Relaxed structures: F-43m ScNiSb(100) on Fd-3m Si(100)

4 cells of ScNiSb(100) on 5 of Si(100), with [01-1] along [01-3]; the film is strained by +0.1% and +0.1% in the plane and +0.1% along its normal. The learned potential PET-MAD placed the film on the substrate, for up to three pairs of terminations. DFT then relaxed up to 6 Å on each side of the interface, with the rest of the substrate held and the rest of the film rigid, and the same atoms of each slab alone.

The interface (10 H, 32 Ni, 32 Sb, 32 Sc and 85 Si atoms), relaxed in r2SCAN+rVV10:
191
Lattice="3.8403 7.6806 0 -7.6806 3.8403 0 0 0 61.44" pbc="T T F"
H -1.917 1.659 6.8
H -5.758 5.5 6.8
H -1.917 5.5 6.8
H 1.923 5.5 6.8
H -1.917 9.34 6.8
H -5.766 3.691 7.95
H -1.926 3.691 7.95
H -5.766 7.531 7.95
H -1.926 7.531 7.95
H 1.915 7.531 7.95
Si -1.92 2.223 8.174
Si -5.761 6.063 8.174
Si -1.92 6.063 8.174
Si 1.92 6.063 8.174
Si -1.92 9.904 8.174
Si -0.001 1.895 9.465
Si -3.842 5.736 9.465
Si -0.001 5.736 9.465
Si -3.842 9.576 9.465
Si -0.001 9.576 9.465
Si -3.84 3.818 10.822
Si 0 3.818 10.822
Si -3.84 7.658 10.822
Si 0 7.658 10.822
Si -3.84 11.498 10.822
Si -5.761 3.842 12.178
Si -1.921 3.842 12.178
Si 1.92 3.842 12.178
Si -1.921 7.683 12.178
Si 1.92 7.683 12.178
Si -1.92 1.92 13.532
Si -5.76 5.76 13.532
Si -1.92 5.76 13.532
Si 1.92 5.76 13.532
Si -1.92 9.601 13.532
Si -3.84 1.92 14.89
Si 0 1.92 14.89
Si -3.84 5.76 14.89
Si 0 5.76 14.89
Si -3.84 9.601 14.89
Si 0 0 16.248
Si -3.84 3.84 16.248
Si 0 3.84 16.248
Si -3.84 7.681 16.248
Si 0 7.681 16.248
Si -5.76 3.84 17.606
Si -1.92 3.84 17.606
Si 1.92 3.84 17.606
Si -1.92 7.681 17.606
Si 1.92 7.681 17.606
Si -1.92 1.92 18.963
Si -5.76 5.76 18.963
Si -1.92 5.76 18.963
Si 1.92 5.76 18.963
Si -1.92 9.601 18.963
Si -3.84 1.92 20.321
Si 0 1.92 20.321
Si -3.84 5.76 20.321
Si 0 5.76 20.321
Si -3.84 9.601 20.321
Si 0 0 21.679
Si -3.84 3.84 21.679
Si 0 3.84 21.679
Si -3.84 7.681 21.679
Si 0 7.681 21.679
Si -5.76 3.84 23.037
Si -1.92 3.84 23.037
Si 1.92 3.84 23.037
Si -1.92 7.681 23.037
Si 1.92 7.681 23.037
Si -1.92 1.92 24.394
Si -5.76 5.76 24.394
Si -1.92 5.76 24.394
Si 1.92 5.76 24.394
Si -1.92 9.601 24.394
Si -0.012 1.996 25.743
Si -3.843 5.736 25.729
Si -3.827 9.657 25.745
Si 0 5.747 25.775
Si 0.015 9.538 25.772
Si -3.805 7.688 27.016
Si 0.032 0.106 27.077
Si -3.815 3.801 27.082
Si -0.004 3.863 27.194
Si 0.052 7.618 27.189
Si -5.73 3.928 28.429
Si -1.953 7.642 28.432
Si -5.665 7.66 28.444
Si 2.037 7.63 28.539
Si -1.945 3.837 28.56
Si -2.558 1.857 29.64
Si -2.298 9.633 29.599
Si -4.958 5.779 29.699
Si -2.506 5.795 29.804
Si -4.829 9.539 29.762
Ni 1.736 3.792 30.731
Ni -0.466 9.491 30.963
Sc -0.687 4.744 32.149
Sb 0.474 1.939 32.178
Sc -4.142 6.469 32.264
Sb -1.389 7.656 32.334
Sc 1.58 8.483 32.274
Sc -2.557 10.572 32.254
Sb -3.443 3.668 32.383
Sb 2.341 5.58 32.398
Ni -1.448 2.799 33.805
Ni -5.334 4.726 33.829
Ni 0.441 6.596 33.803
Ni -3.368 8.535 33.816
Sc 0.452 1.834 35.289
Sc -3.385 3.752 35.347
Sb -0.508 4.7 35.294
Sb -4.346 6.629 35.315
Sc -1.466 7.569 35.339
Sb 1.417 8.545 35.305
Sb -2.427 10.469 35.305
Sc 2.375 5.663 35.362
Ni 1.413 3.745 36.831
Ni -2.427 5.665 36.831
Ni 3.334 7.585 36.831
Ni -0.507 9.505 36.831
Sb 0.453 1.825 38.348
Sb -3.387 3.745 38.348
Sc -0.507 4.705 38.348
Sb 2.373 5.665 38.348
Sc -4.347 6.625 38.348
Sb -1.467 7.585 38.348
Sc 1.413 8.545 38.348
Sc -2.427 10.465 38.348
Ni -1.467 2.785 39.866
Ni -5.307 4.705 39.866
Ni 0.453 6.625 39.866
Ni -3.387 8.545 39.866
Sc 0.453 1.825 41.383
Sc -3.387 3.745 41.383
Sb -0.507 4.705 41.383
Sc 2.373 5.665 41.383
Sb -4.347 6.625 41.383
Sc -1.467 7.585 41.383
Sb 1.413 8.545 41.383
Sb -2.427 10.465 41.383
Ni 1.413 3.745 42.901
Ni -2.427 5.665 42.901
Ni 3.334 7.585 42.901
Ni -0.507 9.505 42.901
Sb 0.453 1.825 44.418
Sb -3.387 3.745 44.418
Sc -0.507 4.705 44.418
Sb 2.373 5.665 44.418
Sc -4.347 6.625 44.418
Sb -1.467 7.585 44.418
Sc 1.413 8.545 44.418
Sc -2.427 10.465 44.418
Ni -1.467 2.785 45.936
Ni -5.307 4.705 45.936
Ni 0.453 6.625 45.936
Ni -3.387 8.545 45.936
Sc 0.453 1.825 47.453
Sc -3.387 3.745 47.453
Sb -0.507 4.705 47.453
Sc 2.373 5.665 47.453
Sb -4.347 6.625 47.453
Sc -1.467 7.585 47.453
Sb 1.413 8.545 47.453
Sb -2.427 10.465 47.453
Ni 1.413 3.745 48.971
Ni -2.427 5.665 48.971
Ni 3.334 7.585 48.971
Ni -0.507 9.505 48.971
Sb 0.458 1.829 50.453
Sb -3.384 3.742 50.454
Sc -0.503 4.709 50.485
Sb 2.376 5.663 50.454
Sc -4.343 6.626 50.486
Sb -1.463 7.589 50.453
Sc 1.417 8.547 50.486
Sc -2.423 10.469 50.485
Ni -1.462 2.788 51.952
Ni -5.302 4.708 51.953
Ni 0.459 6.628 51.953
Ni -3.382 8.549 51.952
Sc 0.467 1.839 53.434
Sc -3.385 3.739 53.438
Sc 2.376 5.659 53.438
Sc -1.453 7.6 53.434
Sb -0.442 4.68 53.566
Sb -4.4 6.661 53.566
Sb 1.361 8.581 53.566
Sb -2.362 10.441 53.566
Ni -2.424 5.669 54.675
Ni 3.337 7.589 54.675

The strained slab of F-43m ScNiSb(100) alone (32 Ni, 32 Sb and 32 Sc atoms), relaxed in r2SCAN+rVV10:
96
Lattice="3.8403 7.6806 0 -7.6806 3.8403 0 0 0 38.4" pbc="T T F"
Ni 1.461 3.776 7.447
Ni -0.459 9.537 7.447
Sb 0.468 1.797 8.525
Sb -3.312 3.838 8.525
Sb 2.449 5.758 8.525
Sb -1.452 7.558 8.525
Sc -0.48 4.748 8.65
Sc -4.285 6.65 8.649
Sc 1.476 8.57 8.649
Sc -2.4 10.508 8.65
Ni -1.421 2.818 10.137
Ni -5.262 4.737 10.138
Ni 0.499 6.657 10.137
Ni -3.341 8.578 10.137
Sc 0.504 1.866 11.604
Sc -3.345 3.771 11.604
Sb -0.464 4.74 11.634
Sc 2.416 5.691 11.604
Sb -4.296 6.656 11.633
Sc -1.417 7.627 11.604
Sb 1.464 8.576 11.633
Sb -2.384 10.501 11.634
Ni 1.461 3.779 13.132
Ni -2.379 5.699 13.132
Ni 3.381 7.619 13.132
Ni -0.459 9.539 13.132
Sb 0.501 1.858 14.649
Sb -3.339 3.779 14.649
Sc -0.459 4.739 14.649
Sb 2.421 5.699 14.649
Sc -4.299 6.659 14.649
Sb -1.419 7.619 14.649
Sc 1.461 8.579 14.649
Sc -2.379 10.499 14.649
Ni -1.419 2.818 16.167
Ni -5.26 4.739 16.167
Ni 0.501 6.659 16.167
Ni -3.339 8.579 16.167
Sc 0.501 1.858 17.684
Sc -3.339 3.779 17.684
Sb -0.459 4.739 17.684
Sc 2.421 5.699 17.684
Sb -4.299 6.659 17.684
Sc -1.419 7.619 17.684
Sb 1.461 8.579 17.684
Sb -2.379 10.499 17.684
Ni 1.461 3.779 19.202
Ni -2.379 5.699 19.202
Ni 3.381 7.619 19.202
Ni -0.459 9.539 19.202
Sb 0.501 1.858 20.719
Sb -3.339 3.779 20.719
Sc -0.459 4.739 20.719
Sb 2.421 5.699 20.719
Sc -4.299 6.659 20.719
Sb -1.419 7.619 20.719
Sc 1.461 8.579 20.719
Sc -2.379 10.499 20.719
Ni -1.419 2.818 22.237
Ni -5.26 4.739 22.237
Ni 0.501 6.659 22.237
Ni -3.339 8.579 22.237
Sc 0.501 1.858 23.754
Sc -3.339 3.779 23.754
Sb -0.459 4.739 23.754
Sc 2.421 5.699 23.754
Sb -4.299 6.659 23.754
Sc -1.419 7.619 23.754
Sb 1.461 8.579 23.754
Sb -2.379 10.499 23.754
Ni 1.461 3.779 25.272
Ni -2.379 5.699 25.272
Ni 3.381 7.619 25.272
Ni -0.459 9.539 25.272
Sb 0.505 1.863 26.754
Sb -3.337 3.776 26.755
Sc -0.456 4.743 26.786
Sb 2.424 5.697 26.755
Sc -4.295 6.66 26.787
Sb -1.415 7.623 26.754
Sc 1.465 8.581 26.787
Sc -2.376 10.503 26.786
Ni -1.414 2.822 28.253
Ni -5.254 4.742 28.254
Ni 0.506 6.662 28.254
Ni -3.335 8.583 28.253
Sc 0.515 1.873 29.735
Sc -3.337 3.773 29.739
Sc 2.423 5.693 29.739
Sc -1.406 7.633 29.735
Sb -0.394 4.714 29.867
Sb -4.352 6.695 29.867
Sb 1.409 8.615 29.867
Sb -2.314 10.475 29.867
Ni -2.376 5.703 30.976
Ni 3.384 7.623 30.976
